Relaxed structures: Pd(001) on TiO2(110) (rutile structure)

The metal film is strained to fit the substrate, and the learned potential PET-MAD placed it. DFT then relaxed the substrate's upper half and the film's two nearest planes, with the rest of the film rigid.

The substrate's slab alone (48 O and 24 Ti atoms), relaxed in r2SCAN+rVV10:
72
Lattice="0 -5.9037 0 12.9636 -2.9518 0 0 0 27.9819" pbc="T T F"
O 3.243 -5.894 5.5
O 9.724 -5.894 5.5
O 3.243 -2.942 5.5
O 9.724 -2.942 5.5
O 7.685 -7.372 6.556
Ti 9.725 -7.364 6.58
O 11.765 -7.371 6.554
O 1.203 -4.42 6.556
Ti 3.243 -4.412 6.58
O 5.283 -4.42 6.554
O 7.685 -4.42 6.556
Ti 9.725 -4.412 6.58
O 11.765 -4.42 6.554
O 1.203 -1.468 6.556
Ti 3.243 -1.46 6.58
O 5.283 -1.468 6.554
Ti 0.002 -5.902 6.844
Ti 6.484 -5.902 6.844
Ti 0.002 -2.95 6.844
Ti 6.484 -2.95 6.844
O 3.243 -5.902 8.021
O 9.724 -5.902 8.021
O 3.243 -2.95 8.021
O 9.724 -2.95 8.021
O 0 -5.902 8.69
O 6.482 -5.902 8.69
O 0 -2.95 8.69
O 6.482 -2.95 8.69
O 8.454 -7.38 9.963
O 10.991 -7.38 9.963
Ti 3.241 -5.904 9.963
Ti 9.723 -5.904 9.963
Ti 0 -4.428 9.963
O 1.972 -4.428 9.963
O 4.509 -4.428 9.963
Ti 6.482 -4.428 9.963
O 8.454 -4.428 9.963
O 10.991 -4.428 9.963
Ti 3.241 -2.952 9.963
Ti 9.723 -2.952 9.963
Ti 0 -1.476 9.963
O 1.972 -1.476 9.963
O 4.509 -1.476 9.963
Ti 6.482 -1.476 9.963
O 0 -5.902 11.236
O 6.482 -5.902 11.236
O 0 -2.95 11.236
O 6.482 -2.95 11.236
O 3.242 -5.909 11.905
O 9.724 -5.909 11.905
O 3.242 -2.957 11.905
O 9.724 -2.957 11.905
Ti 0.001 -5.9 13.083
Ti 6.483 -5.9 13.083
Ti 0.001 -2.948 13.083
Ti 6.483 -2.948 13.083
Ti 9.724 -7.361 13.347
Ti 3.242 -4.409 13.347
Ti 9.724 -4.409 13.347
Ti 3.242 -1.457 13.347
O 7.684 -7.376 13.37
O 11.763 -7.376 13.371
O 1.203 -4.425 13.37
O 5.282 -4.425 13.371
O 7.684 -4.425 13.37
O 11.763 -4.425 13.371
O 1.203 -1.473 13.37
O 5.282 -1.473 13.371
O 3.242 -5.897 14.428
O 9.724 -5.897 14.428
O 3.242 -2.945 14.428
O 9.724 -2.945 14.428

The strained film alone (44 Pd atoms), relaxed in r2SCAN+rVV10:
44
Lattice="0 -5.9037 0 12.9636 -2.9518 0 0 0 27.9819" pbc="T T F"
Pd 10.344 -7.226 16.157
Pd 12.701 -6.153 16.157
Pd 6.808 -5.885 16.157
Pd 0.916 -5.616 16.157
Pd 9.165 -4.811 16.157
Pd 3.273 -4.543 16.157
Pd 11.522 -3.738 16.157
Pd 5.63 -3.469 16.157
Pd 7.987 -2.396 16.157
Pd 2.094 -2.128 16.157
Pd 4.451 -1.054 16.157
Pd 12.112 -7.897 18.207
Pd 8.576 -6.555 18.207
Pd 2.684 -6.287 18.207
Pd 10.933 -5.482 18.207
Pd 5.041 -5.213 18.207
Pd 7.398 -4.14 18.207
Pd 1.505 -3.872 18.207
Pd 9.755 -3.067 18.207
Pd 3.862 -2.798 18.207
Pd 6.219 -1.725 18.207
Pd 0.327 -1.457 18.207
Pd 10.345 -7.225 20.268
Pd 12.702 -6.152 20.268
Pd 6.81 -5.883 20.268
Pd 0.917 -5.615 20.268
Pd 9.167 -4.81 20.268
Pd 3.274 -4.542 20.268
Pd 11.524 -3.736 20.268
Pd 5.631 -3.468 20.268
Pd 7.988 -2.395 20.268
Pd 2.096 -2.126 20.268
Pd 4.453 -1.053 20.268
Pd 12.113 -7.896 22.214
Pd 8.577 -6.554 22.214
Pd 2.685 -6.286 22.214
Pd 10.934 -5.481 22.214
Pd 5.042 -5.212 22.214
Pd 7.399 -4.139 22.214
Pd 1.506 -3.871 22.214
Pd 9.756 -3.066 22.214
Pd 3.863 -2.797 22.214
Pd 6.22 -1.724 22.214
Pd 0.328 -1.456 22.214
